Relaxed crystal structures

CaBeSiO4 (I-4), relaxed in r2SCAN:
{"group": "I-4", "cell": {"a": 4.876, "c": 7}, "sites": [["Si", "2a", 0, 0, 0], ["Be", "2c", 0, 0.5, 0.25], ["Ca", "2d", 0, 0.5, 0.75], ["O", "8g", 0.1331, 0.2484, 0.1237]]}

CaBeSiO4 (P1), relaxed in r2SCAN:
{"group": "P1", "cell": {"a": 7.884, "b": 8.19, "c": 4.782, "alpha": 89.73, "beta": 93.86, "gamma": 90.05}, "sites": [["Ca", "1a", 0.494, 0, 0.259], ["Ca", "1a", 0.5051, 0.4976, 0.7736], ["Ca", "1a", 0.0408, 0.9894, 0.1963], ["Ca", "1a", 0.9729, 0.4924, 0.8034], ["Si", "1a", 0.205, 0.8294, 0.715], ["Si", "1a", 0.2163, 0.3422, 0.2682], ["Si", "1a", 0.7214, 0.667, 0.2261], ["Si", "1a", 0.6998, 0.1673, 0.7991], ["Be", "1a", 0.8301, 0.3322, 0.2875], ["Be", "1a", 0.8171, 0.8339, 0.7314], ["Be", "1a", 0.3095, 0.1685, 0.7787], ["Be", "1a", 0.3402, 0.6696, 0.2062], ["O", "1a", 0.2746, 0.1743, 0.4366], ["O", "1a", 0.7487, 0.6689, 0.566], ["O", "1a", 0.7543, 0.31, 0.5877], ["O", "1a", 0.287, 0.8125, 0.4156], ["O", "1a", 0.353, 0.4876, 0.3389], ["O", "1a", 0.692, 0.9875, 0.658], ["O", "1a", 0.2822, 0.9837, 0.8958], ["O", "1a", 0.7403, 0.4822, 0.1074], ["O", "1a", 0.1962, 0.3008, 0.9333], ["O", "1a", 0.8494, 0.786, 0.0679], ["O", "1a", 0.2248, 0.6635, 0.9031], ["O", "1a", 0.8205, 0.1687, 0.0906], ["O", "1a", 0.5073, 0.2128, 0.8834], ["O", "1a", 0.5297, 0.724, 0.1193], ["O", "1a", 1.0072, 0.8803, 0.6459], ["O", "1a", 0.0279, 0.4004, 0.3458]]}

CaBeSiO4 (P21/c), relaxed in r2SCAN:
{"group": "P2_1/n", "cell": {"a": 4.913, "b": 7.429, "c": 8.218, "beta": 90.16}, "sites": [["Ca", "4e", 0.2533, 0.5003, 0.7486], ["Si", "4e", 0.2318, 0.2156, 0.0769], ["Be", "4e", 0.232, 0.2866, 0.4202], ["O", "4e", 0.2501, 1.0004, 0.059], ["O", "4e", 0.0752, 0.2548, 0.2478], ["O", "4e", 0.0448, 0.2939, 0.9272], ["O", "4e", 0.5404, 0.2962, 0.0697]]}

CaAlBO4 (P1), relaxed in r2SCAN:
{"group": "P1", "cell": {"a": 7.824, "b": 8.161, "c": 4.745, "alpha": 90.05, "beta": 93.52, "gamma": 89.79}, "sites": [["Ca", "1a", 0.494, 0, 0.259], ["Ca", "1a", 0.5051, 0.498, 0.7802], ["Ca", "1a", 0.0265, 0.986, 0.2326], ["Ca", "1a", 0.9602, 0.4983, 0.8368], ["B", "1a", 0.1712, 0.8391, 0.7542], ["B", "1a", 0.182, 0.336, 0.2991], ["B", "1a", 0.689, 0.6677, 0.2532], ["B", "1a", 0.6603, 0.1711, 0.8337], ["Al", "1a", 0.7964, 0.3261, 0.3216], ["Al", "1a", 0.7808, 0.8436, 0.7645], ["Al", "1a", 0.2781, 0.1713, 0.8002], ["Al", "1a", 0.2984, 0.6681, 0.2438], ["O", "1a", 0.2416, 0.179, 0.4338], ["O", "1a", 0.7143, 0.6689, 0.5675], ["O", "1a", 0.7202, 0.3029, 0.6542], ["O", "1a", 0.2468, 0.8198, 0.482], ["O", "1a", 0.305, 0.4682, 0.3748], ["O", "1a", 0.6461, 0.0112, 0.6916], ["O", "1a", 0.2583, 0.9699, 0.9253], ["O", "1a", 0.7178, 0.5013, 0.1433], ["O", "1a", 0.1588, 0.3086, 0.9894], ["O", "1a", 0.8027, 0.7858, 0.1243], ["O", "1a", 0.1761, 0.6859, 0.9212], ["O", "1a", 0.7711, 0.1538, 0.1019], ["O", "1a", 0.4885, 0.2217, 0.9187], ["O", "1a", 0.5096, 0.714, 0.1592], ["O", "1a", -0.0093, 0.8996, 0.7008], ["O", "1a", 0.0111, 0.3824, 0.3918]]}

CaBeSiO4 (P63), relaxed in r2SCAN:
{"group": "P6_3", "cell": {"a": 8.249, "c": 7.889}, "sites": [["Ca", "2a", 0, 0, 0.265], ["Ca", "2b", "1/3", "2/3", 0.1898], ["Ca", "2b", "2/3", "1/3", 0.2424], ["Be", "6c", 0.6856, 0.6655, 0.574], ["Si", "6c", 0.6557, 0.9774, 0.4609], ["O", "6c", 0.7661, 0.8874, 0.5573], ["O", "6c", 0.4556, 0.9169, 0.5479], ["O", "6c", 0.7861, 0.2068, 0.4582], ["O", "6c", 0.7312, 0.6298, 0.768]]}

CaBeSiO4 (P-1), relaxed in r2SCAN:
{"group": "P-1", "cell": {"a": 9.64, "b": 8.177, "c": 7.773, "alpha": 90.45, "beta": 85.9, "gamma": 90.48}, "sites": [["Ca", "2i", 0.1539, 0.2448, 0.039], ["Ca", "2i", 0.6464, 0.2531, 0.0317], ["Ca", "2i", 0.1347, 0.2165, 0.5229], ["Ca", "2i", 0.6285, 0.2829, 0.4886], ["Si", "2i", 0.8898, 0.0982, 0.1919], ["Si", "2i", 0.368, 0.0667, 0.2902], ["Si", "2i", 0.6198, 0.6098, 0.2037], ["Si", "2i", 0.14, 0.5647, 0.3144], ["Be", "2i", 0.12, 0.8998, 0.1992], ["Be", "2i", 0.6388, 0.9412, 0.3223], ["Be", "2i", 0.3871, 0.4036, 0.1902], ["Be", "2i", 0.8691, 0.4382, 0.2902], ["O", "2i", 0.8013, 0.2542, 0.2699], ["O", "2i", 0.3034, 0.2506, 0.2812], ["O", "2i", 0.5773, 0.7563, 0.3387], ["O", "2i", 0.082, 0.7504, 0.3287], ["O", "2i", 0.7918, 0.9347, 0.2121], ["O", "2i", 0.2868, 0.9486, 0.1615], ["O", "2i", 0.0364, 0.0664, 0.2786], ["O", "2i", 0.5354, 0.0754, 0.2484], ["O", "2i", 0.5376, 0.442, 0.2669], ["O", "2i", 0.034, 0.4341, 0.2353], ["O", "2i", 0.786, 0.5731, 0.1843], ["O", "2i", 0.2909, 0.5665, 0.202], ["O", "2i", 0.9266, 0.1487, 0.9913], ["O", "2i", 0.5811, 0.6622, 0.0112], ["O", "2i", 0.3254, -0.0003, 0.4839], ["O", "2i", 0.1721, 0.5074, 0.5087]]}
